Relaxed surfaces of Zr2AlGe (Amm2)

Miller indices refer to the conventional cell with roughly a = 3.9 Å, b = 3.9 Å, c = 10.2 Å. A slab's termination, or an adsorbate's site, needn't be the most stable one. Unless it was free, the lattice is the bulk crystal's, which may come from another functional.

A (111) slab (3 Al, 3 Ge and 6 Zr atoms), relaxed in RPBE with the first 6 atoms held:
12
Lattice="5.5262 0 0 -1.3751 5.3526 0 0 0 21.2387" pbc="T T F"
Al 1.511 1.873 6.141
Zr 4.2 2.564 6.549
Ge 4.093 5.318 6.943
Zr 1.332 4.592 7.069
Al 4.125 1.181 8.919
Zr 1.362 1.802 9.085
Zr 4.113 3.909 9.632
Ge 1.339 4.587 9.812
Zr 4.169 1.116 11.697
Al 1.387 0.437 11.828
Zr 1.376 3.237 12.15
Ge 4.073 3.799 12.537

A (111) slab (3 Al, 3 Ge and 6 Zr atoms), relaxed in RPBE with the first 6 atoms held:
12
Lattice="5.5262 0 0 -1.3751 5.3526 0 0 0 21.2387" pbc="T T F"
Ge 4.089 3.787 6.19
Zr 1.391 3.223 6.574
Al 1.403 0.422 6.918
Zr 4.185 1.104 7.039
Ge 1.362 4.549 8.919
Zr 4.125 3.907 9.091
Zr 1.364 1.805 9.617
Al 4.152 1.135 9.825
Zr 1.342 4.58 11.666
Ge 4.105 5.304 11.806
Zr 4.217 2.552 12.182
Al 1.528 1.863 12.572

A (111) slab with CO added as an adsorbate (3 Al, 1 C, 3 Ge, 1 O and 6 Zr atoms), relaxed in RPBE with the first 6 atoms held:
14
Lattice="5.5262 0 0 -1.3751 5.3526 0 0 0 21.2387" pbc="T T F"
Ge 4.089 3.787 6.19
Zr 1.391 3.223 6.574
Al 1.403 0.422 6.918
Zr 4.185 1.104 7.039
Ge 1.362 4.549 8.919
Zr 4.125 3.907 9.091
Zr 1.327 1.783 9.563
Al 4.119 1.159 9.842
Ge -1.367 5.335 11.672
Zr 1.424 4.477 11.771
Zr 4.366 2.582 12.299
Al 1.744 1.711 12.485
C 0.604 3.537 13.512
O -0.219 2.997 14.296

A (111) slab with CO added as an adsorbate (3 Al, 1 C, 3 Ge, 1 O and 6 Zr atoms), relaxed in RPBE with the first 6 atoms held:
14
Lattice="5.5262 0 0 -1.3751 5.3526 0 0 0 21.2387" pbc="T T F"
Al 1.511 1.873 6.141
Zr 4.2 2.564 6.549
Ge 4.093 5.318 6.943
Zr 1.332 4.592 7.069
Al 4.125 1.181 8.919
Zr 1.362 1.802 9.085
Zr 4.108 3.908 9.589
Ge 1.345 4.567 9.826
Al 1.326 0.43 11.637
Zr 4.04 1.115 11.83
Zr 1.389 3.232 12.326
Ge 4.111 3.885 12.512
C 2.638 1.497 13.402
O 1.82 1.992 14.201

A (111) slab with CO added as an adsorbate (3 Al, 1 C, 3 Ge, 1 O and 6 Zr atoms), relaxed in RPBE with the first 6 atoms held:
14
Lattice="5.5262 0 0 -1.3751 5.3526 0 0 0 21.2387" pbc="T T F"
Ge 4.089 3.787 6.19
Zr 1.391 3.223 6.574
Al 1.403 0.422 6.918
Zr 4.185 1.104 7.039
Ge 1.362 4.549 8.919
Zr 4.125 3.907 9.091
Zr 1.354 1.791 9.62
Al 4.146 1.137 9.829
Zr 1.326 4.595 11.675
Ge 4.103 5.287 11.79
Zr 4.187 2.538 12.232
Al 1.489 1.859 12.603
C -0.726 2.951 14.384
O -0.457 3.176 15.49
